Relaxed point defects in InSiTe3 (R-3)

Each is one defect in a periodic cell, named by the atoms that it adds and removes. Nearby atoms may have rearranged, and its site needn't be the most stable one. Unless it was free, the lattice is the bulk crystal's, which may come from another functional.

One interstitial In atom (In11Si10Te30, charge +3), relaxed in r2SCAN+rVV10:
51
Lattice="0 -8.1708 -7.2175 10.6142 -6.1281 0 -3.5381 -10.2136 7.2175" pbc="T T T"
Si -0.033 -8.184 -6.071
Te 6.004 -14.259 -5.365
Te 2.312 -12.238 -5.441
Te 9.345 -12.236 -5.372
Te 5.918 -10.303 -5.45
Te 2.424 -8.138 -5.444
Te 9.54 -16.443 -5.288
In 3.556 -10.21 -3.637
Te 1.326 -14.255 -2.004
Te 8.161 -10.109 -1.987
Te 8.206 -18.383 -1.93
Te 4.712 -16.252 -1.862
Te 8.346 -14.317 -1.903
Te 1.084 -6.166 -1.91
Te 4.662 -12.28 -1.821
Te 1.176 -10.118 -1.826
Te 4.772 -8.189 -1.823
Si 3.537 -18.367 -1.16
Si 0.001 -12.278 -1.212
Si 7.12 -12.238 -1.198
Si 3.479 -6.101 -1.185
In 0.071 -16.21 -0.217
In -0.135 -4.035 -0.216
In 7.095 -16.345 -0.052
In 7.058 -20.416 -0.012
In 3.469 -14.426 0.166
In 3.521 -10.213 0.182
In 7.22 -8.225 0.162
In -0.056 -8.026 0.158
Si 0 -12.268 1.106
Si 7.057 -12.234 1.124
Si 3.607 -6.152 1.133
Si 3.544 -18.35 1.158
Te -1.173 -14.386 1.807
Te 5.954 -18.383 1.874
Te 5.918 -14.352 1.863
Te 2.384 -12.297 1.923
Te -1.214 -10.192 1.875
Te 2.339 -8.167 1.939
Te -1.156 -5.991 1.898
Te 2.213 -16.38 1.957
Te 5.867 -10.175 1.951
Te 1.2 -14.294 5.227
Te -2.322 -12.295 5.216
Te 1.154 -10.17 5.243
Te 4.707 -16.483 5.262
Te 4.751 -12.272 5.283
Te -2.37 -8.116 5.298
Si 7.106 -16.362 6.042
In 3.602 -14.451 6.995
In 0.019 -12.252 6.993

One interstitial In atom (In11Si10Te30, charge -1), relaxed in r2SCAN+rVV10:
51
Lattice="0 -8.1708 -7.2175 10.6142 -6.1281 0 -3.5381 -10.2136 7.2175" pbc="T T T"
Si -0.004 -8.171 -6.135
Te 2.189 -12.302 -5.375
Te 9.351 -12.256 -5.394
Te 6.028 -10.361 -5.431
Te 2.402 -7.992 -5.403
Te 9.533 -16.411 -5.339
Te 5.966 -14.201 -5.325
In 3.542 -10.21 -3.639
Te 8.155 -10.14 -1.951
Te 8.231 -18.385 -1.872
Te 4.716 -16.256 -1.876
Te 8.344 -14.297 -1.89
Te 1.249 -14.246 -1.939
Te 4.664 -12.433 -1.858
Te 4.865 -8.128 -1.877
Te 1.104 -6.217 -1.948
Te 1.058 -10.07 -1.831
Si 3.53 -18.384 -1.25
Si 7.078 -12.254 -1.155
Si 3.493 -6.113 -1.185
Si 0.01 -12.237 -1.106
In 0.042 -16.278 -0.181
In -0.052 -4.086 -0.22
In 7.062 -20.457 -0.024
In 7.096 -16.314 -0.036
In 3.571 -10.211 0.111
In 7.128 -8.153 0.14
In 3.533 -14.366 0.162
In 0.013 -8.143 0.212
Si 3.539 -18.408 1.063
Si 3.575 -6.13 1.14
Si 0.018 -12.248 1.208
Si 7.088 -12.233 1.167
Te 5.936 -18.389 1.818
Te -1.168 -14.381 1.828
Te 2.302 -16.402 1.908
Te 5.962 -14.344 1.941
Te -1.121 -6.03 1.901
Te 2.408 -12.306 1.993
Te -1.251 -10.218 2
Te 5.959 -10.141 1.994
Te 2.409 -8.186 1.996
Te 1.125 -14.291 5.149
Te 4.67 -16.426 5.239
Te -2.404 -12.326 5.154
Te 4.804 -12.232 5.162
Te 1.146 -10.153 5.184
Te -2.392 -8.122 5.241
Si 7.076 -16.365 5.979
In 3.516 -14.324 6.935
In -0.017 -12.259 7.061

One interstitial In atom (In11Si10Te30, charge +2, atomic moments summing to 0.6 μB), relaxed in r2SCAN+rVV10:
51
Lattice="0 -8.1708 -7.2175 10.6142 -6.1281 0 -3.5381 -10.2136 7.2175" pbc="T T T"
Si -0.034 -8.173 -6.085
Te 2.268 -12.268 -5.417
Te 9.351 -12.234 -5.356
Te 5.95 -10.315 -5.442
Te 2.406 -8.088 -5.434
Te 9.521 -16.421 -5.289
Te 5.986 -14.252 -5.322
In 3.541 -10.213 -3.615
Te 1.303 -14.265 -1.954
Te 8.212 -18.386 -1.899
Te 4.722 -16.258 -1.86
Te 8.343 -14.32 -1.873
Te 8.175 -10.132 -1.943
Te 1.099 -6.173 -1.907
Te 4.677 -12.335 -1.792
Te 1.13 -10.113 -1.789
Te 4.811 -8.162 -1.812
Si 3.542 -18.374 -1.175
Si -0.003 -12.279 -1.152
Si 3.489 -6.104 -1.162
Si 7.117 -12.251 -1.143
In 0.047 -16.242 -0.181
In -0.101 -4.061 -0.17
In 7.063 -20.421 0.008
In 7.095 -16.345 -0.02
In 3.532 -10.228 0.148
In 3.501 -14.404 0.167
In 7.183 -8.198 0.157
In -0.04 -8.069 0.17
Si 3.546 -18.361 1.141
Si 3.596 -6.151 1.15
Si 0.006 -12.268 1.164
Si 7.069 -12.247 1.175
Te -1.175 -14.386 1.843
Te 5.947 -18.382 1.888
Te 2.24 -16.376 1.945
Te 5.93 -14.365 1.913
Te 2.401 -12.292 1.949
Te -1.225 -10.203 1.932
Te 2.357 -8.189 1.944
Te -1.14 -6.015 1.922
Te 5.871 -10.176 1.962
Te -2.326 -12.295 5.245
Te 4.685 -16.457 5.281
Te 1.188 -14.278 5.261
Te 4.773 -12.266 5.272
Te 1.149 -10.186 5.255
Te -2.381 -8.11 5.295
Si 7.089 -16.353 6.032
In 3.585 -14.402 7.033
In 0.01 -12.24 7.06

One interstitial Si atom (In10Si11Te30, charge +2), relaxed in r2SCAN+rVV10:
51
Lattice="0 -8.1708 -7.2175 10.6142 -6.1281 0 -3.5381 -10.2136 7.2175" pbc="T T T"
Si -0.029 -8.183 -6.007
Te 9.464 -16.418 -5.268
Te 5.981 -14.322 -5.334
Te 2.324 -12.239 -5.313
Te 9.369 -12.218 -5.303
Te 5.888 -10.279 -5.332
Te 2.411 -8.14 -5.307
Si 3.55 -10.222 -3.611
Te 1.272 -14.322 -1.962
Te 8.234 -10.132 -1.968
Te 8.211 -18.392 -1.916
Te 4.714 -16.295 -1.867
Te 8.323 -14.336 -1.931
Te 4.675 -12.286 -1.923
Te 1.199 -10.151 -1.897
Te 4.756 -8.19 -1.909
Te 1.105 -6.102 -1.899
Si 0.011 -12.289 -1.207
Si 7.115 -12.24 -1.225
Si 3.5 -6.103 -1.164
Si 3.521 -18.39 -1.122
In 0.045 -16.265 -0.094
In -0.094 -4.044 -0.082
In 7.065 -20.414 0.014
In 7.094 -16.349 -0.026
In 3.49 -14.385 0.082
In 3.536 -10.223 0.077
In 7.174 -8.212 0.068
In -0.032 -8.068 0.059
Si 0.023 -12.251 1.113
Si 7.067 -12.246 1.098
Si 3.536 -18.352 1.198
Si 3.584 -6.153 1.156
Te 5.952 -18.375 1.905
Te -1.173 -14.345 1.855
Te 5.912 -14.341 1.858
Te 2.419 -12.273 1.891
Te -1.197 -10.181 1.875
Te 5.873 -10.18 1.891
Te 2.322 -8.203 1.894
Te -1.149 -6.056 1.887
Te 2.268 -16.323 1.953
Te 4.697 -16.417 5.318
Te 1.215 -14.264 5.312
Te -2.322 -12.292 5.314
Te 4.744 -12.285 5.326
Te 1.127 -10.201 5.314
Te -2.371 -8.131 5.346
Si 7.094 -16.356 6.106
In 3.578 -14.401 7.135
In 0.008 -12.247 7.137

One interstitial Si atom (In10Si11Te30, charge +4), relaxed in r2SCAN+rVV10:
51
Lattice="0 -8.1708 -7.2175 10.6142 -6.1281 0 -3.5381 -10.2136 7.2175" pbc="T T T"
Si -0.04 -8.227 -6.175
Te 5.901 -10.312 -5.643
Te 9.38 -16.446 -5.464
Te 9.302 -12.307 -5.435
Te 2.349 -8.263 -5.385
Te 5.86 -14.292 -5.106
Te 2.389 -12.256 -5.024
Si 4.799 -12.157 -4.238
Te 8.224 -10.277 -2.221
Te 8.336 -14.426 -2.014
Te 8.263 -18.412 -1.868
Te 1.153 -6.155 -1.868
Te 1.272 -14.343 -1.775
Te 1.241 -10.21 -1.824
Te 4.658 -8.213 -1.779
Te 4.681 -16.26 -1.71
Te 4.71 -12.232 -1.746
Si 7.197 -12.343 -1.246
Si 0.027 -12.279 -1.063
Si 3.523 -18.388 -1.026
Si 3.51 -6.112 -1.028
In 7.195 -8.38 -0.298
In -0.227 -4.078 -0.295
In 7.126 -20.412 0.034
In 7.134 -16.357 -0.026
In -0.075 -16.336 -0.005
In -0.057 -8.213 -0.023
In 3.358 -10.055 0.249
In 3.379 -14.515 0.328
Si 7.102 -12.211 1.072
Si 3.635 -18.272 1.311
Si 0.01 -12.276 1.254
Si 3.442 -6.226 1.283
Te 5.897 -10.108 1.791
Te -1.086 -6.07 1.779
Te 5.96 -14.311 1.866
Te -1.223 -10.188 1.949
Te 6.024 -18.382 1.972
Te -1.179 -14.397 1.956
Te 2.436 -12.267 1.99
Te 2.171 -16.428 2.135
Te 2.16 -8.197 2.074
Te 4.681 -16.44 5.151
Te -2.37 -12.329 5.19
Te 4.849 -12.159 5.274
Te 1.155 -10.14 5.336
Te -2.361 -8.096 5.283
Te 1.165 -14.257 5.41
Si 7.083 -16.342 5.942
In 3.737 -14.323 6.861
In -0.132 -12.124 6.996

One interstitial Si atom (In10Si11Te30, charge -2), relaxed in r2SCAN+rVV10:
51
Lattice="0 -8.1708 -7.2175 10.6142 -6.1281 0 -3.5381 -10.2136 7.2175" pbc="T T T"
Si 0.04 -8.133 -6.324
Te 9.465 -12.259 -5.383
Te 5.868 -10.216 -5.402
Te 9.594 -16.313 -5.311
Te 2.347 -12.144 -5.208
Te 5.977 -14.149 -5.126
Te 3.009 -7.834 -3.968
Te 8.243 -18.366 -1.954
Te 4.776 -16.341 -2.003
Te 1.193 -14.326 -1.978
Te 8.317 -14.315 -1.86
Te 4.666 -12.258 -1.822
Te 1.206 -10.173 -1.831
Te 8.248 -10.178 -1.791
Te 1.145 -6.102 -1.723
Te 4.982 -8.207 -1.505
Si 3.497 -18.402 -1.317
Si -0.002 -12.265 -1.136
Si 7.079 -12.261 -1.087
Si 3.578 -6.13 -0.974
In -0.076 -16.395 -0.348
In 7.102 -20.46 -0.097
In 3.545 -22.414 -0.008
In 7.044 -16.369 -0.045
In 3.536 -14.405 -0.047
In 0.054 -4.064 0.042
In 3.542 -10.267 0.117
In -0.002 -8.197 0.101
In 7.155 -8.12 0.343
Si 3.486 -18.375 0.997
Si -1.187 -18.342 0.969
Si -0.031 -12.32 1.164
Si 7.081 -12.321 1.222
Si 3.579 -6.051 1.327
Te 5.887 -18.411 1.779
Te 2.25 -16.329 1.751
Te -1.233 -14.402 1.823
Te 5.845 -14.41 1.869
Te 2.377 -12.339 1.887
Te -1.241 -10.23 1.897
Te 5.869 -10.284 2.047
Te 2.381 -8.186 1.958
Te -1.137 -6.146 1.954
Te 1.178 -10.267 5.006
Te -2.519 -12.337 5.089
Te -2.571 -8.107 5.05
Te 4.479 -16.381 5.298
Te 1.117 -14.267 5.342
Te 4.75 -12.315 5.253
Si 6.914 -16.36 5.818
In -0.068 -12.237 7.073

One interstitial Si atom (In10Si11Te30, charge +3, atomic moments summing to 0.6 μB), relaxed in r2SCAN+rVV10:
51
Lattice="0 -8.1708 -7.2175 10.6142 -6.1281 0 -3.5381 -10.2136 7.2175" pbc="T T T"
Si -0.02 -8.204 -6.119
Te 5.983 -10.258 -5.468
Te 9.396 -16.422 -5.412
Te 9.332 -12.275 -5.385
Te 2.37 -8.216 -5.334
Te 5.88 -14.39 -5.179
Te 2.333 -12.284 -5.121
Si 4.769 -12.236 -4.256
Te 8.222 -10.245 -2.156
Te 8.318 -14.391 -2.007
Te 8.245 -18.418 -1.889
Te 1.219 -10.206 -1.858
Te 1.139 -6.157 -1.869
Te 4.7 -16.238 -1.825
Te 1.243 -14.345 -1.828
Te 4.672 -8.23 -1.818
Te 4.655 -12.276 -1.713
Si 7.157 -12.319 -1.233
Si 3.543 -18.352 -1.117
Si 0.014 -12.279 -1.097
Si 3.512 -6.136 -1.066
In 7.175 -8.336 -0.236
In -0.212 -4.08 -0.233
In 7.118 -16.353 -0.057
In 7.115 -20.411 0.036
In -0.054 -16.346 -0.017
In -0.054 -8.213 -0.02
In 3.408 -14.484 0.235
In 3.371 -10.082 0.196
Si 7.078 -12.228 1.085
Si 3.653 -18.242 1.194
Si 0.012 -12.271 1.22
Si 3.451 -6.249 1.241
Te 5.884 -10.121 1.805
Te -1.117 -6.084 1.797
Te 6.021 -18.338 1.932
Te -1.172 -14.382 1.938
Te 5.942 -14.334 1.857
Te -1.219 -10.187 1.926
Te 2.433 -12.275 1.961
Te 2.173 -8.218 2.039
Te 2.217 -16.39 2.059
Te 4.668 -16.402 5.225
Te -2.327 -12.329 5.276
Te 4.826 -12.191 5.273
Te 1.139 -10.192 5.346
Te -2.37 -8.119 5.306
Te 1.17 -14.258 5.428
Si 7.079 -16.358 5.999
In 3.684 -14.274 6.985
In -0.054 -12.175 7.154

One interstitial Si atom (In10Si11Te30, charge +1, atomic moments summing to 0.6 μB), relaxed in r2SCAN+rVV10:
51
Lattice="0 -8.1708 -7.2175 10.6142 -6.1281 0 -3.5381 -10.2136 7.2175" pbc="T T T"
Si -0.021 -8.204 -6.016
Te 9.463 -16.423 -5.262
Te 5.972 -14.286 -5.287
Te 2.293 -12.23 -5.317
Te 9.392 -12.236 -5.301
Te 5.909 -10.298 -5.318
Te 2.421 -8.146 -5.312
Si 3.55 -10.219 -3.612
Te 1.268 -14.309 -1.959
Te 8.234 -10.127 -1.972
Te 8.209 -18.395 -1.906
Te 4.71 -16.291 -1.863
Te 8.297 -14.32 -1.937
Te 4.662 -12.278 -1.916
Te 1.182 -10.134 -1.911
Te 4.792 -8.197 -1.907
Te 1.112 -6.139 -1.947
Si 0.012 -12.274 -1.198
Si 7.106 -12.219 -1.217
Si 3.497 -6.12 -1.168
Si 3.518 -18.39 -1.129
In 0.041 -16.268 -0.101
In -0.063 -4.057 -0.107
In 7.051 -20.431 0.015
In 7.105 -16.333 -0.025
In 3.496 -14.381 0.092
In 3.548 -10.197 0.085
In 7.145 -8.201 0.097
In -0.017 -8.077 0.053
Si 0.026 -12.25 1.12
Si 7.07 -12.233 1.109
Si 3.535 -18.369 1.189
Si 3.583 -6.138 1.16
Te 5.952 -18.374 1.895
Te -1.168 -14.349 1.852
Te 5.92 -14.337 1.868
Te 2.42 -12.274 1.901
Te -1.189 -10.183 1.894
Te 5.868 -10.186 1.945
Te 2.336 -8.187 1.921
Te -1.148 -6.075 1.891
Te 2.278 -16.336 1.95
Te 4.694 -16.402 5.314
Te 1.201 -14.282 5.287
Te -2.319 -12.285 5.261
Te 4.734 -12.283 5.305
Te 1.126 -10.197 5.306
Te -2.379 -8.132 5.338
Si 7.092 -16.367 6.093
In 3.562 -14.394 7.138
In -0.003 -12.269 7.129

One interstitial Si atom (In10Si11Te30, charge -1, atomic moments summing to 0.6 μB), relaxed in r2SCAN+rVV10:
51
Lattice="0 -8.1708 -7.2175 10.6142 -6.1281 0 -3.5381 -10.2136 7.2175" pbc="T T T"
Si 0.037 -8.124 -6.297
Te 9.449 -12.25 -5.38
Te 5.874 -10.222 -5.397
Te 9.595 -16.312 -5.296
Te 2.335 -12.157 -5.263
Te 5.977 -14.156 -5.16
Te 2.955 -7.812 -3.95
Te 4.748 -16.317 -1.98
Te 1.198 -14.325 -1.971
Te 8.233 -18.367 -1.945
Te 8.315 -14.319 -1.859
Te 4.667 -12.244 -1.829
Te 1.191 -10.191 -1.812
Te 8.26 -10.17 -1.808
Te 1.154 -6.145 -1.745
Te 4.965 -8.223 -1.528
Si 3.5 -18.403 -1.303
Si -0.014 -12.278 -1.125
Si 7.079 -12.257 -1.098
Si 3.585 -6.139 -0.985
In -0.062 -16.373 -0.334
In 7.092 -20.454 -0.089
In 3.547 -22.427 -0.027
In 7.046 -16.372 -0.047
In 3.533 -14.379 -0.044
In 0.023 -4.044 0.022
In 3.53 -10.272 0.123
In -0.012 -8.213 0.11
In 7.172 -8.121 0.32
Si 3.495 -18.374 1.011
Si -1.18 -18.328 0.955
Si -0.036 -12.323 1.175
Si 7.076 -12.303 1.215
Si 3.573 -6.078 1.315
Te 5.896 -18.41 1.785
Te 2.279 -16.319 1.772
Te -1.237 -14.405 1.823
Te 5.856 -14.406 1.859
Te 2.381 -12.348 1.888
Te -1.249 -10.236 1.909
Te -1.131 -6.126 1.935
Te 5.871 -10.258 2.04
Te 2.371 -8.202 1.967
Te 1.171 -10.286 5.028
Te -2.495 -12.338 5.113
Te -2.559 -8.097 5.062
Te 4.748 -12.313 5.248
Te 4.5 -16.389 5.303
Te 1.127 -14.28 5.328
Si 6.938 -16.351 5.833
In -0.036 -12.24 7.063

One interstitial Te atom (In10Si10Te31, charge +2), loosely relaxed in r2SCAN+rVV10:
51
Lattice="0 -8.1708 -7.2175 10.6142 -6.1281 0 -3.5381 -10.2136 7.2175" pbc="T T T"
Si -0.022 -8.191 -5.99
Te 5.96 -14.245 -5.272
Te 9.401 -12.224 -5.292
Te 9.47 -16.42 -5.219
Te 3.556 -10.222 -5.208
Te 1.94 -12.702 -5.068
Te 6.456 -10.281 -5.131
Te 2.289 -7.596 -5.089
Te 8.219 -18.375 -1.915
Te 4.733 -16.28 -1.914
Te 1.213 -14.304 -1.866
Te 8.323 -14.31 -1.91
Te 4.672 -12.267 -1.923
Te 1.199 -10.138 -1.874
Te 4.769 -8.187 -1.857
Te 8.229 -10.161 -1.811
Te 1.1 -6.082 -1.83
Si 3.578 -18.392 -1.202
Si 7.058 -12.279 -1.141
Si -0.008 -12.217 -1.142
Si 3.502 -6.147 -1.114
In 7.095 -20.392 -0.02
In 7.109 -16.306 -0.049
In 0.003 -16.203 -0.048
In 3.544 -14.304 0.007
In 3.556 -10.262 -0.024
In -0.007 -8.166 0.044
In -0.122 -4.138 0.031
In 7.075 -8.193 0.126
Si 3.599 -18.281 1.106
Si 7.014 -12.29 1.171
Si 0.011 -12.196 1.171
Si 3.569 -6.211 1.198
Te 5.995 -18.327 1.844
Te 2.305 -16.312 1.908
Te 5.834 -14.382 1.884
Te -1.211 -14.265 1.915
Te 2.415 -12.266 1.896
Te 5.837 -10.204 1.941
Te -1.229 -10.15 1.933
Te 2.38 -8.306 1.872
Te -1.208 -6.185 1.938
Te 1.331 -14.405 5.236
Te 1.176 -10.041 5.205
Te -2.503 -12.354 5.262
Te 4.772 -12.306 5.284
Te -2.361 -8.134 5.326
Te 4.711 -16.431 5.372
Si 7.106 -16.332 6.13
In 0.021 -12.256 6.397
In 3.622 -14.368 7.16

One interstitial Te atom (In10Si10Te31, charge +4), relaxed in r2SCAN+rVV10:
51
Lattice="0 -8.1708 -7.2175 10.6142 -6.1281 0 -3.5381 -10.2136 7.2175" pbc="T T T"
Si -0.075 -8.171 -6.041
Te 5.931 -10.313 -5.456
Te 2.276 -12.27 -5.43
Te 9.319 -12.212 -5.351
Te 2.386 -8.071 -5.406
Te 6.016 -14.262 -5.346
Te 9.551 -16.441 -5.238
Te 3.543 -10.213 -3.616
Te 1.349 -14.263 -1.989
Te 8.145 -10.115 -1.992
Te 8.208 -18.389 -1.914
Te 8.374 -14.343 -1.876
Te 1.071 -6.167 -1.889
Te 4.72 -16.259 -1.83
Te 4.692 -12.355 -1.825
Te 1.153 -10.112 -1.774
Te 4.804 -8.161 -1.802
Si -0.001 -12.307 -1.191
Si 7.153 -12.255 -1.188
Si 3.461 -6.081 -1.167
Si 3.525 -18.375 -1.142
In 0.075 -16.188 -0.228
In -0.169 -4.033 -0.214
In 7.054 -20.406 0.002
In 7.106 -16.36 -0.013
In 3.464 -14.458 0.217
In 3.534 -10.242 0.197
In 7.255 -8.226 0.199
In -0.065 -7.996 0.225
Si 0.017 -12.267 1.132
Si 7.06 -12.24 1.139
Si 3.548 -18.332 1.18
Si 3.625 -6.176 1.155
Te -1.172 -14.386 1.819
Te 5.953 -18.38 1.905
Te 5.937 -14.357 1.894
Te 2.401 -12.307 1.943
Te -1.201 -10.197 1.915
Te -1.159 -5.959 1.932
Te 2.195 -16.381 1.98
Te 5.88 -10.173 1.953
Te 2.346 -8.19 1.955
Te 4.708 -16.508 5.271
Te 1.198 -14.279 5.252
Te -2.334 -12.298 5.252
Te 4.748 -12.27 5.291
Te 1.141 -10.166 5.262
Te -2.393 -8.113 5.309
Si 7.102 -16.359 6.067
In 3.611 -14.475 6.979
In 0.009 -12.226 7.01

One interstitial Te atom (In10Si10Te31, charge -2), relaxed in r2SCAN+rVV10:
51
Lattice="0 -8.1708 -7.2175 10.6142 -6.1281 0 -3.5381 -10.2136 7.2175" pbc="T T T"
Si -0.022 -8.251 -6.23
Te 2.128 -12.191 -5.491
Te 2.379 -8.132 -5.459
Te 9.47 -16.411 -5.408
Te 9.448 -12.305 -5.388
Te 5.86 -10.346 -5.261
Te 4.98 -13.438 -3.802
Te 4.378 -8.167 -2.237
Te 8.322 -10.371 -2.12
Te 1.197 -14.255 -1.874
Te 8.147 -14.245 -1.868
Te 1.104 -6.145 -1.949
Te 8.224 -18.369 -1.797
Te 4.711 -16.294 -1.838
Te 1.179 -10.151 -1.828
Te 4.42 -11.768 -1.416
Si 3.525 -18.38 -1.074
In 6.977 -8.12 -1.145
Si 3.475 -6.131 -1.074
Si 0.015 -12.191 -1.044
Si 6.941 -12.183 -1.026
In -0.034 -4.012 -0.15
In 7.062 -20.447 0.014
In -0.003 -16.308 -0.041
In 7.042 -16.32 0.041
In -0.039 -8.16 -0.039
In 7.076 -4.208 -0.025
In 3.545 -2.081 0.019
In 3.481 -14.244 0.099
In 3.708 -10.118 0.808
Si 3.499 -18.441 1.219
Te 6.307 -6.799 1.196
Si -0.012 -12.229 1.268
Si 7.112 -12.167 1.281
Si 3.683 -6.071 1.283
Te 5.917 -18.416 1.92
Te 2.308 -16.324 1.927
Te -1.206 -14.352 1.911
Te 5.904 -14.296 1.904
Te -1.088 -6.089 1.891
Te -1.246 -10.148 1.961
Te 2.23 -8.026 2.003
Te 2.323 -12.357 2.187
Te 6.115 -10.172 2.366
Te 4.793 -16.112 4.891
Te -2.276 -12.255 5.154
Te 1.135 -14.274 5.333
Te 1.144 -10.221 5.349
Te -2.331 -8.074 5.276
Te 4.696 -12.3 5.376
Si 7.097 -16.338 5.891

One interstitial Te atom (In10Si10Te31, charge +1, atomic moments summing to 0.6 μB), loosely relaxed in r2SCAN+rVV10:
51
Lattice="0 -8.1708 -7.2175 10.6142 -6.1281 0 -3.5381 -10.2136 7.2175" pbc="T T T"
Si 0.047 -8.134 -5.951
Te 5.939 -14.206 -5.258
Te 9.381 -12.202 -5.282
Te 9.512 -16.387 -5.236
Te 3.372 -10.521 -5.173
Te 1.846 -12.867 -5.066
Te 6.429 -10.202 -5.14
Te 2.352 -7.584 -5.079
Te 8.222 -18.384 -1.928
Te 4.725 -16.283 -1.945
Te 8.308 -14.293 -1.946
Te 4.656 -12.292 -1.929
Te 1.197 -10.153 -1.906
Te 4.782 -8.198 -1.867
Te 1.194 -14.335 -1.838
Te 8.214 -10.133 -1.836
Te 1.102 -6.091 -1.848
Si 3.598 -18.391 -1.187
Si 7.048 -12.258 -1.17
Si -0.01 -12.222 -1.149
Si 3.509 -6.164 -1.123
In 7.113 -16.291 -0.086
In 3.595 -22.445 -0.006
In 7.116 -20.401 0.019
In 0.002 -16.236 0
In 3.54 -14.331 0.011
In 3.551 -10.275 -0.049
In -0.01 -8.15 0.005
In -0.143 -4.116 -0.002
In 7.094 -8.136 0.136
Si 3.668 -18.276 1.117
Si 6.992 -12.27 1.14
Si 0.012 -12.167 1.161
Si 3.569 -6.264 1.188
Te 6.072 -18.268 1.823
Te 2.364 -8.35 1.844
Te 2.361 -16.308 1.91
Te 5.834 -14.357 1.869
Te -1.168 -14.239 1.932
Te 2.418 -12.263 1.883
Te 5.843 -10.175 1.915
Te -1.21 -10.101 1.894
Te -1.25 -6.181 1.914
Te 1.321 -14.407 5.243
Te -2.489 -12.33 5.261
Te 4.788 -12.299 5.286
Te 1.175 -10.09 5.262
Te -2.353 -8.127 5.34
Te 4.722 -16.384 5.412
Si 7.121 -16.319 6.167
In 0.007 -12.298 6.5

One interstitial Te atom (In10Si10Te31, charge +3, atomic moments summing to 0.6 μB), relaxed in r2SCAN+rVV10:
51
Lattice="0 -8.1708 -7.2175 10.6142 -6.1281 0 -3.5381 -10.2136 7.2175" pbc="T T T"
Si -0.064 -8.196 -6.059
Te 2.177 -12.287 -5.515
Te 9.346 -12.232 -5.351
Te 5.95 -10.317 -5.433
Te 2.4 -8.103 -5.422
Te 9.53 -16.448 -5.266
Te 5.975 -14.191 -5.281
Te 3.542 -10.213 -3.614
Te 1.351 -14.251 -1.983
Te 8.169 -10.107 -1.971
Te 8.206 -18.39 -1.904
Te 8.347 -14.324 -1.88
Te 1.111 -6.236 -1.95
Te 4.712 -16.247 -1.829
Te 4.683 -12.324 -1.806
Te 1.132 -10.113 -1.793
Te 4.909 -8.142 -1.717
Si -0.002 -12.3 -1.18
Si 7.147 -12.23 -1.17
Si 3.492 -6.105 -1.167
Si 3.525 -18.37 -1.149
In -0.111 -4.089 -0.25
In 0.079 -16.193 -0.234
In 7.048 -20.422 0.001
In 7.108 -16.344 -0.016
In 3.463 -14.448 0.226
In 3.552 -10.204 0.183
In 7.196 -8.173 0.234
In -0.047 -8.003 0.203
Si 0.017 -12.269 1.139
Si 3.546 -18.342 1.171
Si 7.052 -12.232 1.157
Si 3.595 -6.153 1.153
Te -1.17 -14.393 1.816
Te 5.953 -18.38 1.893
Te 5.929 -14.357 1.9
Te 2.402 -12.291 1.941
Te -1.194 -10.191 1.912
Te -1.168 -5.99 1.933
Te 2.194 -16.391 1.977
Te 5.867 -10.18 2.002
Te 2.351 -8.184 1.959
Te 1.196 -14.286 5.242
Te -2.322 -12.292 5.205
Te 4.715 -16.482 5.27
Te 4.737 -12.276 5.293
Te 1.14 -10.179 5.267
Te -2.383 -8.114 5.306
Si 7.108 -16.367 6.049
In 3.593 -14.47 6.999
In -0.007 -12.266 7.023

One interstitial Te atom (In10Si10Te31, charge -1, atomic moments summing to 0.6 μB), loosely relaxed in r2SCAN+rVV10:
51
Lattice="0 -8.1708 -7.2175 10.6142 -6.1281 0 -3.5381 -10.2136 7.2175" pbc="T T T"
Si -0.023 -8.223 -6.279
Te 2.096 -12.113 -5.533
Te 2.357 -8.179 -5.456
Te 9.448 -12.286 -5.422
Te 5.832 -10.317 -5.314
Te 4.96 -13.381 -3.774
Te 8.293 -10.407 -2.158
Te 4.482 -8.254 -1.97
Te 1.126 -6.193 -1.968
Te 8.172 -14.333 -1.86
Te 8.232 -18.36 -1.818
Te 4.735 -16.289 -1.784
Te 1.242 -14.28 -1.812
Te 1.189 -10.171 -1.78
Te 4.503 -11.947 -1.348
Si 3.524 -18.37 -1.09
Si 3.48 -6.131 -1.061
Si 7.021 -12.258 -1.019
Si 0.011 -12.227 -1.035
In 7.142 -8.225 -0.827
In -0.025 -4.074 -0.23
In 7.093 -20.434 -0.011
In -0.027 -16.324 -0.018
In -0.057 -8.154 -0.011
In 7.051 -16.355 0.089
In 3.481 -14.313 0.205
In 3.577 -9.987 0.57
Si 3.504 -18.435 1.202
Si -0.004 -12.243 1.277
Si 7.103 -12.177 1.282
Te 6.24 -6.57 1.291
Si 3.581 -6.004 1.288
Te 9.356 -8.23 1.617
Te 5.911 -18.449 1.933
Te -1.207 -14.354 1.919
Te -1.098 -6.072 1.884
Te 2.258 -16.376 1.974
Te 5.925 -14.303 1.956
Te -1.229 -10.149 1.96
Te 2.224 -7.999 2.04
Te 2.352 -12.278 2.138
Te 6.039 -10.09 2.127
Te 4.744 -16.185 4.988
Te -2.283 -12.263 5.122
Te 1.15 -14.305 5.303
Te 4.744 -12.25 5.325
Te 1.145 -10.19 5.323
Te -2.306 -8.064 5.256
Si 7.105 -16.321 5.848
In 0.001 -12.264 7.147
In 3.556 -14.3 7.151
